Relaxed structures: amorphous SiO2/HfO2 with an oxide layer of 75% Tc and 25% Ti

Each slab has the added oxide between SiO2 below and HfO2 above. Learned potentials melted, quenched and relaxed it. DFT then relaxed only its middle, for up to 12 steps.

A slab (Hf24O121Si24Tc6Ti2), relaxed in r2SCAN:
177
Lattice="10.5 0 0 0 10.5 0 0 0 32" pbc="T T F"
O 7.487 4.775 5.404
O 4.785 4.361 5.513
O 6.222 2.207 5.676
O 9.976 4.324 5.837
O 2.153 3.563 5.873
O 9.567 6.902 5.869
Si 6.265 3.812 5.962
O 1.538 8.068 6.089
O 0.274 1.742 6.163
Si 8.825 5.439 6.167
O 6.051 10.086 6.236
O 8.296 1.01 6.33
O 9.984 9.557 6.258
Si 0.625 3.317 6.407
Si 3.409 4.463 6.396
O 2.889 5.972 6.418
O 4.306 8.141 6.493
Si 10.488 8.053 6.607
Si 6.728 1.001 6.66
Si 9.77 0.587 6.75
Si 2.859 7.511 6.857
Si 5.507 8.925 7.239
O 6.395 3.799 7.583
O 8.242 5.737 7.653
O 6.797 7.999 7.677
O 3.838 4.085 7.93
O 0.604 3.731 7.961
O 6.477 1.127 8.288
O 0.049 7.833 8.259
O 9.853 0.628 8.357
O 2.609 7.785 8.441
Si 7.15 6.618 8.47
Si 5.287 4.387 8.592
O 4.895 9.647 8.557
O 5.663 5.964 8.658
Si 1.293 8.254 9.245
Si 5.925 0.091 9.417
Si 0.492 3.282 9.482
O 1.237 9.825 9.618
Si 0.269 0.613 9.688
O 1.292 1.879 9.666
O 9.447 3.022 9.929
O 5.291 3.693 10.037
O 7.531 7.023 9.991
O 7.058 9.66 10.153
O 1.089 4.412 10.479
O 5.306 1.038 10.565
O 9.467 8.497 10.625
O 1.309 7.531 10.715
Si 7.856 8.399 10.781
O 9.77 0.841 10.963
Si 5.771 2.533 11.04
O 7.366 2.619 11.165
Si 8.984 2.266 11.463
Si 10.441 7.585 11.563
O 9.981 6.043 11.816
Si 0.315 4.659 11.884
O 9.879 3.424 12.316
O 4.931 2.763 12.425
O 7.682 8.263 12.412
O 8.521 1.488 12.932
O 1.525 4.818 13.011
O 10.306 8.278 13.034
O 5.499 5.492 13.071
O 3.489 9.084 13.187
Si 8.776 8.274 13.649
Si 4.618 2.655 13.99
O 5.909 10.203 14.035
O 3.655 1.27 14.227
Tc 4.212 10.058 14.34
Hf 7.693 0.831 14.473
O 8.622 6.865 14.471
O 3.624 3.801 14.575
Tc 5.042 6.019 14.583
O 8.557 9.538 14.613
O 6.046 2.429 14.743
Ti 2.038 4.948 14.705
O 3.261 6.385 14.694
O 5.729 7.532 14.787
O 0.376 5.57 15.271
Si 9.342 5.971 15.608
O 5.728 4.959 15.805
O 3.893 9.454 15.864
O 8.327 1.876 16
O 8.433 4.789 16.139
Hf 7.072 3.285 16.499
O 1.455 2.74 16.608
O 1.38 0.012 16.881
O 9.455 7.162 16.882
O 7.095 8.817 16.879
O 2.291 5.414 16.971
O 5.738 1.889 17.412
O 4.666 6.601 17.64
Tc 1.365 1.465 17.722
Tc 8.288 8.103 17.85
Tc 3.42 5.63 18.228
O 7.148 3.507 18.561
O 4.034 4.069 18.634
O 10.383 1.548 18.697
O 9.111 9.386 18.714
O 2.727 1.468 18.829
Si 6.271 2.179 18.871
O 7.569 7.042 18.904
O 1.494 3.831 19.532
O 7.232 1.004 19.598
O 2.824 6.461 19.656
O 5.152 2.182 20.146
Hf 9.37 0.46 20.211
Hf 3.176 2.84 20.453
Ti 0.241 3.465 20.752
O 0.597 6.847 21.018
O 0.376 9.89 20.971
O 9.138 2.288 21.064
O 4.06 4.654 21.148
O 9.195 4.811 21.149
O 1.339 1.98 21.252
O 4.825 10.13 21.331
O 8.175 7.252 21.448
Hf 6.33 0.852 21.456
O 8.026 10.065 21.479
Hf 2.568 5.951 21.719
Tc 9.65 6.49 21.899
O 1.287 4.423 22.036
O 2.776 7.939 22.397
O 6.541 2.613 22.522
O 3.444 2.593 22.558
Hf 1.092 9.367 22.722
Hf 8.267 3.706 22.799
Hf 4.896 4.031 22.928
O 6.076 7.9 22.914
Hf 4.457 9.075 22.908
O 9.909 8.096 23.031
Hf 7.782 8.814 23.006
Hf 1.298 2.25 23.267
O 10.011 2.964 23.346
O 6.665 5.011 23.349
O 0.046 0.406 23.434
O 3.387 5.398 23.449
O 9.609 5.547 23.417
O 2.83 10.448 23.406
O 6.482 10.427 23.421
O 1.298 4.011 25.045
O 4.8 4.008 25.043
O 8.295 4.01 25.042
O 1.302 9.261 25.049
O 4.795 9.26 25.043
O 8.297 9.259 25.046
O 1.297 1.289 25.241
O 4.796 1.288 25.242
O 8.297 1.286 25.239
O 1.298 6.539 25.239
O 4.798 6.537 25.237
O 8.298 6.538 25.24
Hf 3.046 0.174 25.531
Hf 6.545 0.175 25.527
Hf 10.047 0.176 25.53
Hf 3.047 5.425 25.526
Hf 6.547 5.425 25.526
Hf 10.047 5.426 25.527
Hf 1.297 2.762 26.63
Hf 4.797 2.762 26.63
Hf 8.296 2.763 26.627
Hf 1.299 8.01 26.632
Hf 4.798 8.011 26.628
Hf 8.298 8.011 26.631
O 3.048 4.057 27.001
O 6.547 4.059 27.004
O 10.044 4.058 27.001
O 3.051 9.306 27.007
O 6.545 9.308 27.002
O 10.046 9.307 27.005
O 3.045 1.615 27.056
O 6.547 1.616 27.052
O 10.046 1.617 27.054
O 3.049 6.864 27.052
O 6.548 6.866 27.052
O 10.049 6.866 27.054

A slab (Hf24O121Si24Tc6Ti2), relaxed in r2SCAN:
177
Lattice="10.5 0 0 0 10.5 0 0 0 32" pbc="T T F"
O 8.751 1.072 5.443
O 0.899 1.515 5.56
O 9.747 3.645 5.651
O 7.981 8.925 5.721
O 6.188 0.344 5.921
O 9.071 6.394 5.927
O 3.649 1.097 5.975
Si 9.928 2.061 6.031
Si 7.746 10.481 6.16
O 7.373 4.471 6.299
Si 8.949 4.845 6.432
Si 2.13 1.106 6.558
Si 8.864 7.868 6.602
O 10.311 8.581 6.681
Si 5.07 1.144 6.773
O 5.533 2.681 6.939
O 1.906 10.106 7.135
Si 6.373 3.944 7.45
O 9.815 1.931 7.66
O 2.064 2.247 7.692
O 8.029 0.079 7.766
O 5.334 5.141 7.791
Si 0.784 9.171 7.818
O 9.45 4.824 7.989
O 8.181 7.773 8.087
O 4.922 0.519 8.273
O 1.421 7.861 8.504
Si 9.256 0.728 8.599
O 7.304 3.575 8.744
O 10.433 10.126 8.83
O 3.167 4.187 8.94
Si 4.35 5.271 9.059
O 3.718 6.763 9.139
Si 2.384 2.801 9.155
Si 8.509 4.52 9.272
Si 7.621 7.41 9.554
O 7.733 5.837 9.666
Si 2.322 7.326 9.723
Si 4.636 0.93 9.813
O 3.212 1.675 9.943
O 1.082 3.094 10.024
O 6.078 7.802 9.976
O 8.787 1.172 10.07
O 5.219 4.898 10.346
O 5.715 1.94 10.485
O 1.658 6.085 10.53
O 9.314 4.091 10.586
O 4.578 10.121 10.739
O 2.413 8.5 10.84
O 8.136 7.874 11.087
Si 0.172 3.532 11.265
Si 6.542 7.757 11.586
Si 8.912 1.326 11.68
Si 5.113 5.054 11.934
Si 6.015 2.177 12.073
O 10.221 2.204 12.07
Si 2.02 5.677 12.072
O 7.601 2.023 12.278
O 0.924 4.51 12.322
O 3.537 5.171 12.289
O 5.984 6.39 12.309
Si 4.83 10.005 12.339
O 9.101 10.419 12.44
Si 2.219 8.549 12.457
O 6.093 8.997 12.501
O 5.635 3.666 12.582
O 5.211 0.993 12.881
O 0.913 9.354 12.898
O 1.945 7.027 12.977
O 3.529 9.32 13.029
Si 10.109 9.933 13.592
O 2.097 2.685 14.422
O 9.284 8.89 14.545
O 0.078 0.618 14.6
O 9.989 3.433 14.802
Tc 0.656 2.273 15.162
O 9.58 6.141 15.303
O 6.53 9.027 15.516
O 1.599 5.256 15.968
Tc 8.136 9.199 15.978
O 8.367 0.29 16.451
Tc 0.263 6.149 16.486
O 6.402 6.421 16.592
O 0.778 7.737 16.748
O 0.862 2.25 16.838
O 7.119 2.706 16.936
O 2.21 10.198 16.913
O 4.031 7.638 16.971
O 8.461 8.168 17.27
Tc 5.178 6.668 17.697
O 4.389 5.081 18.105
O 10.203 5.37 18.071
O 10.369 10.179 18.363
Tc 1.544 10.149 18.454
Tc 7.174 3.052 18.568
O 7.182 4.739 18.698
O 8.633 2.352 19.25
O 5.705 7.438 19.159
O 5.722 2.374 19.312
O 2.038 8.707 19.323
O 2.103 1.032 19.363
O 1.915 3.665 19.481
Ti 0.566 4.947 19.648
Ti 3.441 4.76 19.678
O 2.126 6.077 19.752
O 10.281 3.837 20.875
O 3.853 3.428 21.018
O 4.288 5.827 21.001
O 0.084 6.268 21.087
Hf 2.131 2.081 21.247
O 7.207 3.504 21.232
O 7.3 8.749 21.167
O 0.099 8.802 21.169
O 3.845 0.923 21.285
O 7.257 1.005 21.255
O 0.224 1.22 21.278
O 7.339 6.26 21.317
Hf 1.847 7.714 21.271
O 3.771 8.442 21.297
Hf 5.567 2.224 21.518
Hf 8.916 2.305 21.467
Hf 5.616 7.524 21.466
Hf 8.935 7.633 21.642
O 1.915 3.762 22.558
Hf 0.194 4.909 22.719
Hf 3.77 4.852 22.736
Hf 7.23 4.863 22.735
Hf 3.767 10.019 22.735
Hf 7.249 10.145 22.734
Hf 0.219 10.237 22.708
O 1.93 9.058 22.851
O 5.445 3.711 22.987
O 9.021 3.739 23.003
O 2.046 6.301 22.967
O 5.547 8.977 22.953
O 2.027 1.058 23.111
O 8.99 9.022 23.083
O 5.54 1.005 23.196
O 8.985 1.048 23.164
O 5.468 6.287 23.172
O 9.071 6.306 23.205
O 0.265 5.158 24.838
O 3.757 5.15 24.835
O 7.258 5.152 24.833
O 0.258 10.407 24.833
O 3.759 10.402 24.831
O 7.263 10.401 24.831
O 0.26 2.435 25.024
O 3.76 2.428 25.028
O 7.262 2.428 25.027
O 0.262 7.683 25.027
O 3.76 7.677 25.029
O 7.262 7.678 25.028
Hf 2.008 1.317 25.313
Hf 5.51 1.315 25.315
Hf 9.012 1.315 25.317
Hf 2.01 6.565 25.322
Hf 5.51 6.564 25.318
Hf 9.012 6.566 25.317
Hf 0.261 3.901 26.419
Hf 3.76 3.899 26.419
Hf 7.261 3.899 26.416
Hf 0.261 9.153 26.417
Hf 3.761 9.151 26.415
Hf 7.262 9.15 26.416
O 2.008 2.751 26.842
O 5.511 2.751 26.841
O 9.012 2.752 26.844
O 2.011 5.194 26.798
O 5.509 5.192 26.791
O 9.008 5.193 26.788
O 2.011 8.005 26.845
O 5.511 8.002 26.842
O 9.012 8.002 26.844
O 2.009 10.445 26.786
O 5.51 10.443 26.788
O 9.009 10.444 26.791

A slab (Hf24O121Si24Tc6Ti2), relaxed in r2SCAN:
177
Lattice="10.5 0 0 0 10.5 0 0 0 32" pbc="T T F"
O 8.5 3.417 5.069
O 6.526 1.433 5.588
Si 7.221 2.867 5.989
O 3.839 0.305 6.157
O 5.876 3.805 6.202
Si 9.366 3.855 6.459
Si 5.399 0.698 6.554
O 9.153 5.465 6.611
O 0.466 3.497 6.679
O 6.089 9.77 6.822
O 1.533 9.385 7.009
Si 2.679 0.043 7.305
O 8.234 2.994 7.341
O 3.312 3.668 7.302
O 7.688 7.738 7.399
O 1.906 1.447 7.537
Si 4.943 3.433 7.513
Si 1.785 3.06 7.604
O 5.182 1.82 7.744
Si 8.811 6.591 7.732
O 10.291 7.312 7.924
Si 6.584 8.789 7.989
Si 1.046 8.331 8.187
O 2.461 7.602 8.631
O 5.242 8.067 8.612
O 5.672 4.279 8.692
O 3.459 9.999 8.651
O 8.081 5.749 8.93
O 7.314 9.8 9.038
O 1.367 3.552 9.1
Si 3.756 8.474 9.183
O 0.505 9.265 9.401
Si 6.833 4.957 9.564
O 7.512 3.812 10.489
O 5.896 5.943 10.469
Si 7.552 9.859 10.604
Si 2.035 3.864 10.65
Si 10.222 8.616 10.72
O 3.69 8.356 10.803
O 8.601 8.648 10.806
O 3.556 4.56 10.868
O 0.021 7.042 10.983
O 8.16 0.717 11.244
O 6.092 9.683 11.249
O 2.236 2.418 11.371
O 0.903 4.694 11.478
Si 4.9 5.278 11.582
O 0.22 9.63 11.83
Si 7.616 4.097 12.082
Si 10.361 5.816 12.063
O 4.151 0.819 12.237
O 8.839 5.202 12.252
Si 3.768 7.943 12.38
O 6.03 4.442 12.477
O 4.346 6.445 12.538
Si 2.768 1.577 12.64
Si 5.389 10.299 12.575
Si 8.039 1.159 12.815
O 8.03 2.769 12.903
O 2.314 7.967 13.047
O 1.553 0.697 13.215
O 4.695 8.989 13.227
Si 0.227 10.262 13.294
O 6.617 0.53 13.377
O 0.297 6.419 13.518
O 9.362 0.61 13.595
O 3.169 2.561 13.933
Si 1.186 7.637 14.166
O 0.335 9.025 14.328
O 1.81 7.293 15.607
Tc 2.593 2.436 15.697
O 1.95 0.896 15.758
O 1.55 3.834 15.778
O 6.972 2.292 15.861
O 5.39 8.915 16.163
O 3.998 2.559 16.606
O 9.462 3.352 16.586
O 8.86 0.65 16.966
Tc 8.214 2.193 16.979
O 3.983 6.614 17.047
O 0.284 5.796 17.248
Ti 1.969 6.614 17.323
Tc 5.178 7.847 17.432
Ti 0.475 4.097 17.742
O 6.657 7.1 17.74
O 1.448 2.34 17.783
O 2.345 4.895 18.313
O 7.649 2.618 18.606
O 5.133 4.276 18.604
O 1.892 7.845 18.608
O 4.635 8.716 18.843
O 2.705 0.186 19.111
Si 1.915 1.58 19.139
O 9.556 8.461 19.149
O 9.944 4.048 19.205
O 7.443 10.086 19.216
Tc 3.757 4.435 19.511
O 3.036 2.771 19.608
O 3.711 6.226 19.905
O 0.65 1.504 20.112
Hf 2.807 8.931 20.07
Tc 8.312 8.989 20.129
Hf 8.447 3.436 20.371
O 7.12 7.692 20.417
O 7.108 1.636 21.046
O 4.318 4.289 21.282
O 6.909 4.445 21.283
O 4.157 8.359 21.533
O 8.961 10.019 21.485
O 1.828 7.51 21.551
O 1.777 9.991 21.606
O 9.355 2.407 21.76
O 9.245 5.015 21.753
O 9.224 7.56 21.776
O 1.846 5.003 21.872
Hf 3.557 6.258 21.965
Hf 7.522 6.362 22.028
Hf 0.64 1.188 22.091
O 5.841 10.097 22.139
Hf 0.318 6.351 22.249
O 2.339 2.131 22.332
Tc 6.512 1.146 22.563
O 5.536 6.316 22.553
O 5.054 2.082 22.814
Hf 5.712 4.141 23.104
Hf 2.083 8.937 23.32
Hf 9.153 3.635 23.427
Hf 2 3.69 23.401
O 7.273 8.034 23.358
Hf 5.17 8.479 23.377
Hf 9.128 8.98 23.36
O 7.281 2.704 23.506
O 0.297 2.539 23.747
O 3.449 7.396 23.733
O 0.309 7.772 23.697
O 0.269 10.319 23.728
O 7.615 0.197 23.761
O 3.813 4.725 23.764
O 7.47 5.174 23.806
O 0.267 5.072 23.862
O 3.795 9.997 23.854
O 2.061 3.889 25.485
O 5.558 3.893 25.488
O 9.064 3.896 25.483
O 2.063 9.14 25.476
O 5.563 9.144 25.48
O 9.062 9.146 25.484
O 2.064 1.167 25.679
O 5.565 1.172 25.673
O 9.064 1.172 25.671
O 2.062 6.415 25.672
O 5.564 6.419 25.675
O 9.061 6.423 25.682
Hf 0.313 0.054 25.962
Hf 3.814 0.054 25.963
Hf 7.314 0.055 25.963
Hf 0.309 5.304 25.967
Hf 3.812 5.3 25.966
Hf 7.313 5.306 25.969
Hf 2.063 2.638 27.069
Hf 5.564 2.637 27.069
Hf 9.064 2.639 27.065
Hf 2.064 7.888 27.06
Hf 5.564 7.89 27.064
Hf 9.063 7.893 27.069
O 0.309 3.931 27.441
O 3.809 3.933 27.445
O 7.315 3.931 27.439
O 0.315 9.183 27.435
O 3.812 9.182 27.434
O 7.312 9.185 27.437
O 0.312 1.489 27.491
O 3.816 1.491 27.49
O 7.314 1.489 27.491
O 0.315 6.742 27.493
O 3.813 6.741 27.486
O 7.311 6.743 27.497

A slab (Hf24O121Si24Tc6Ti2), relaxed in r2SCAN:
177
Lattice="10.5 0 0 0 10.5 0 0 0 31" pbc="T T F"
O 1.021 2.878 5.042
O 8.848 3.365 5.022
O 9.662 0.844 5.172
O 3.728 3.622 5.207
O 1.872 5.429 5.229
O 8.934 8.699 5.169
O 8.555 5.945 5.251
O 5.6 1.878 5.51
O 6.349 4.383 5.504
Si 10.038 2.383 5.562
Si 2.183 3.877 5.637
Si 7.954 4.515 5.768
O 3.03 7.819 5.856
Si 8.817 10.15 5.904
Si 5.149 3.364 5.955
Si 9.135 7.288 5.971
O 4.617 9.996 6.024
O 7.244 10.468 6.021
O 0.26 7.228 6.148
Si 1.817 6.752 6.184
Si 5.798 0.552 6.401
Si 4.233 8.568 6.691
O 5.679 7.827 6.886
O 10.024 2.492 7.19
O 2.139 3.711 7.258
O 8.223 7.359 7.33
O 8.171 4.303 7.383
O 9.385 9.998 7.405
O 4.959 3.397 7.583
O 2.187 6.271 7.695
O 5.723 0.973 7.983
Si 9.48 3.697 8.131
Si 6.803 7.678 8.055
O 0.044 4.913 8.234
O 3.749 8.803 8.205
O 1.15 9.013 8.203
Si 1.66 4.864 8.29
Si 10.202 9.527 8.687
Si 5.401 2.377 8.755
O 6.311 6.427 8.999
O 6.847 8.967 9.025
Si 2.467 8.777 9.132
O 9.391 3.216 9.646
O 2.461 4.513 9.638
O 0.014 0.218 9.744
O 6.657 2.876 9.661
O 9.246 8.647 9.741
O 4.154 2.345 9.788
O 1.582 2.108 10.064
O 2.245 7.465 10.052
O 2.825 9.982 10.142
Si 2.828 3.076 10.321
Si 7.741 8.832 10.398
Si 6.069 6.449 10.612
Si 0.687 1.061 10.921
O 4.633 7.058 11.054
Si 9.683 3.368 11.241
Si 6.768 3.488 11.182
O 6.042 4.936 11.19
O 7.261 7.444 11.151
Si 3.065 7.19 11.425
O 7.296 10.071 11.38
O 10.053 1.876 11.745
O 0.37 4.369 11.716
O 8.24 3.817 11.779
Si 2.923 10.021 11.76
O 2.885 3.411 11.899
O 1.58 0.36 12.103
O 6.18 2.307 12.142
O 4.346 0.157 12.184
O 2.442 5.97 12.224
Ti 6.091 0.53 12.429
O 2.847 8.515 12.355
Si 1.822 4.502 12.488
O 9.741 8.869 13.052
O 1.723 4.279 14.065
O 4.709 5.303 14.118
O 0.198 6.512 14.07
O 5.051 7.993 14.064
O 6.34 0.322 14.241
Tc 10.024 8.054 14.488
Tc 4.523 6.708 14.997
O 8.738 0.112 15.2
O 8.553 7.822 15.26
O 7.131 2.451 15.492
O 9.769 4.088 15.493
Ti 0.79 5.005 15.454
O 2.812 6.9 15.495
O 0.722 8.977 15.468
Tc 7.298 0.73 15.794
O 5.497 6.644 16.428
O 4.233 1.734 16.729
O 0.371 6.582 16.737
O 0.111 1.29 16.756
Hf 8.65 3.35 16.935
O 6.352 10.172 16.897
O 1.604 4.367 16.956
Hf 1.924 8.15 16.963
O 4.263 4.485 17.226
O 7.359 4.759 17.255
O 3.755 8.848 17.32
O 8.216 1.401 17.417
O 9.097 9.522 17.683
Tc 4.298 2.89 17.94
Tc 10.208 0.242 18.017
Hf 5.93 5.525 18.223
O 1.182 9.79 18.174
Hf 0.583 5.336 18.342
O 9.81 3.823 18.427
Hf 5.237 9.382 18.494
O 6.503 7.435 18.618
O 5.812 3.028 18.747
O 1.937 7.078 18.662
O 3.063 2.705 19.157
O 4.659 0.576 19.423
O 10.033 1.075 19.601
O 4.359 5.502 19.832
O 9.541 6.13 19.791
O 4.101 8.362 20.003
O 6.924 5.297 20.105
Hf 7.761 7.28 20.195
O 9.676 8.625 20.167
O 1.487 5.037 20.293
Hf 2.873 6.745 20.354
O 6.711 9.208 20.355
Hf 3.858 1.641 20.958
O 1.513 9.481 21.116
O 1.903 1.675 21.289
Hf 10.428 5.421 21.45
Hf 0.026 1.716 21.488
Hf 5.467 5.263 21.516
O 1.216 7.148 21.644
Tc 0.099 8.739 21.618
Hf 5.279 8.736 21.596
O 6.579 7.07 21.796
O 4.487 3.424 21.851
O 9.736 3.512 21.916
O 4.093 6.852 22.09
O 9.338 7.154 22.096
O 9.689 10.394 22.087
O 4.246 10.483 22.073
O 0.173 1.735 23.697
O 5.426 1.738 23.716
O 0.173 5.23 23.7
O 5.424 5.237 23.715
O 0.174 8.736 23.698
O 5.426 8.732 23.715
O 2.898 1.734 23.903
O 8.145 1.731 23.9
O 2.899 5.231 23.906
O 8.144 5.233 23.894
O 2.9 8.736 23.905
O 8.145 8.731 23.891
Hf 4.016 3.482 24.201
Hf 9.262 3.483 24.178
Hf 4.016 6.984 24.199
Hf 9.264 6.982 24.178
Hf 4.014 10.485 24.198
Hf 9.262 10.482 24.177
Hf 1.421 1.732 25.286
Hf 6.681 1.73 25.298
Hf 1.425 5.229 25.288
Hf 6.681 5.232 25.295
Hf 1.425 8.733 25.286
Hf 6.682 8.729 25.293
O 0.131 3.482 25.653
O 2.573 3.48 25.723
O 5.386 3.486 25.675
O 7.829 3.483 25.711
O 0.132 6.983 25.653
O 2.571 6.982 25.715
O 5.385 6.984 25.675
O 7.83 6.982 25.709
O 0.129 10.488 25.652
O 2.57 10.483 25.719
O 5.385 10.485 25.67
O 7.829 10.476 25.712

A slab (Hf24O121Si24Tc6Ti2), relaxed in r2SCAN:
177
Lattice="10.5 0 0 0 10.5 0 0 0 32" pbc="T T F"
O 0.058 4.29 5.335
O 0.013 8.662 5.327
O 9.067 2.102 5.444
O 8.322 10.027 5.406
O 1.52 6.485 5.578
O 8.272 7.332 5.601
O 6.614 1.457 5.725
O 2.605 4.09 5.7
O 2.578 8.879 5.667
O 8.034 4.657 5.798
Si 9.26 3.594 6.004
Si 9.034 8.709 5.977
Si 8.101 0.973 6.08
Si 1.323 4.971 6.075
Si 1.286 8.006 6.056
O 4.821 10.1 6.09
O 4.25 2.17 6.184
O 4.728 7.453 6.221
O 4.949 4.838 6.523
Si 3.943 8.838 6.517
Si 5.319 1.043 6.58
Si 3.852 3.66 6.613
Si 8.076 6.075 6.604
Si 5.199 6.271 7.227
O 6.773 6.34 7.488
O 9.481 3.463 7.621
O 9.126 8.83 7.601
O 8.233 0.871 7.703
O 1.112 4.947 7.703
O 9.29 6.03 7.686
O 1.049 8.034 7.668
O 3.565 8.89 8.096
O 5.707 0.946 8.171
O 3.523 3.583 8.173
Si 10.117 4.784 8.325
Si 10.39 8.672 8.604
O 4.507 6.543 8.675
Si 7.152 0.854 8.922
O 1.491 1.993 8.95
O 0.367 10.101 9.203
Si 3.844 7.886 9.327
Si 2.753 2.936 9.381
O 7.38 2.147 9.882
O 10.024 4.678 9.904
O 10.058 7.716 9.855
O 7.352 10.062 9.921
Si 0.713 0.973 9.959
O 2.587 7.402 10.229
O 3.753 2.014 10.274
O 2.248 4.136 10.333
O 4.725 8.816 10.323
O 9.881 1.676 10.507
Si 8.44 2.074 11.117
O 1.691 0.734 11.249
Si 9.69 4.675 11.489
Si 9.872 7.649 11.462
Si 7.582 9.857 11.547
Si 3.101 1.461 11.657
O 8.554 3.547 11.796
Si 2.414 7.267 11.847
Si 2.102 4.234 11.935
O 9.252 6.193 11.859
O 8.817 8.829 11.859
Si 4.636 9.294 11.872
O 7.961 0.856 12.096
O 4.08 0.3 12.212
O 0.869 7.744 12.154
O 0.521 4.246 12.314
O 2.669 5.718 12.32
O 6.222 9.318 12.287
O 2.78 2.842 12.539
O 3.561 8.231 12.54
O 0.073 1.504 14.284
O 5.433 3.498 14.595
O 7.641 5.158 14.683
O 7.949 2.424 14.901
O 2.646 0.989 14.967
O 2.362 6.131 15.036
O 10.288 6.962 15.083
Tc 6.953 3.736 15.278
O 8.845 9.203 15.253
Tc 1.137 1.407 15.566
O 6.435 10.013 15.633
Tc 1.135 6.692 16.025
O 1.198 2.905 16.493
Tc 7.838 9.688 16.482
O 4.628 5.741 16.639
O 0.622 0.205 16.73
O 1.678 8.149 16.857
O 4.25 2.1 16.97
O 6.827 3.829 17.094
O 8.365 0.697 17.238
O 0.786 5.493 17.256
O 9.622 8.782 17.638
O 7.221 8.508 17.829
O 3.006 10.306 17.849
O 5.868 0.171 18.036
Tc 4.308 0.898 18.12
O 8.59 6.024 18.13
Tc 4.166 5.498 18.227
O 3.046 4.143 18.254
O 9.367 3.29 18.415
Hf 0.953 9.404 18.425
Hf 0.885 3.743 18.456
O 3.361 6.893 18.702
Ti 8.954 7.59 18.817
Hf 7.561 4.464 18.879
O 5.692 5.329 19.13
Hf 8.664 1.539 19.179
O 10.192 0.221 19.453
Ti 6.532 9.259 19.535
O 0.208 7.738 19.602
O 4.208 1.602 19.711
O 1.585 2.25 19.662
O 7.088 2.682 19.815
O 4.865 9.167 19.93
O 0.591 4.877 20.036
O 7.399 0.212 20.219
O 1.927 9.634 20.202
O 7.761 7.973 20.313
O 3.538 4.737 20.804
O 8.229 5.147 20.79
O 9.536 2.298 20.967
Hf 3.067 2.818 21.113
Hf 0.597 0.875 21.189
O 3.157 7.7 21.264
Hf 1.062 7.769 21.448
Hf 9.947 4.338 21.497
Hf 3.63 9.672 21.601
Hf 6.562 1.616 21.694
O 2.518 0.903 21.905
O 4.772 2.554 22.078
Hf 3.923 6.054 22.13
O 5.863 6.512 22.058
Hf 7.821 6.773 22.082
O 1.298 3.211 22.174
O 9.956 6.594 22.165
O 0.371 9.525 22.186
O 5.431 10.34 22.208
O 7.079 3.216 22.696
O 1.915 6.272 22.791
O 7.605 0.724 23.329
O 10.3 1.186 23.447
O 2.782 9.12 23.468
O 9.919 4.433 23.618
O 7.658 5.545 23.75
O 7.83 8.375 23.806
O 4.242 4.759 23.866
O 5.146 8.133 23.947
Hf 0.749 2.928 24.112
Hf 5.733 3.24 24.133
Hf 1.035 10.082 24.147
Hf 6.175 9.979 24.215
O 5.038 1.318 24.288
Hf 0.641 6.189 24.369
O 0.183 8.158 24.483
O 2.062 1.478 24.639
Hf 6.313 6.662 24.895
Hf 8.733 1.164 25.057
O 1.677 4.384 25.118
O 7.366 2.659 25.179
Hf 8.521 4.471 25.275
Hf 3.521 8.299 25.35
Hf 8.906 8.442 25.516
O 6.243 4.735 25.581
O 2.224 6.712 25.576
Hf 3.648 1.069 25.72
O 9.829 2.852 25.7
Hf 3.531 4.972 25.681
O 7.555 10.12 25.723
O 10.053 10.214 25.668
O 9.604 6.131 25.761
O 4.839 9.879 25.841
O 2.326 9.861 25.88
O 4.61 6.685 26.114
O 3.978 3.019 26.195
O 7.372 7.42 26.288
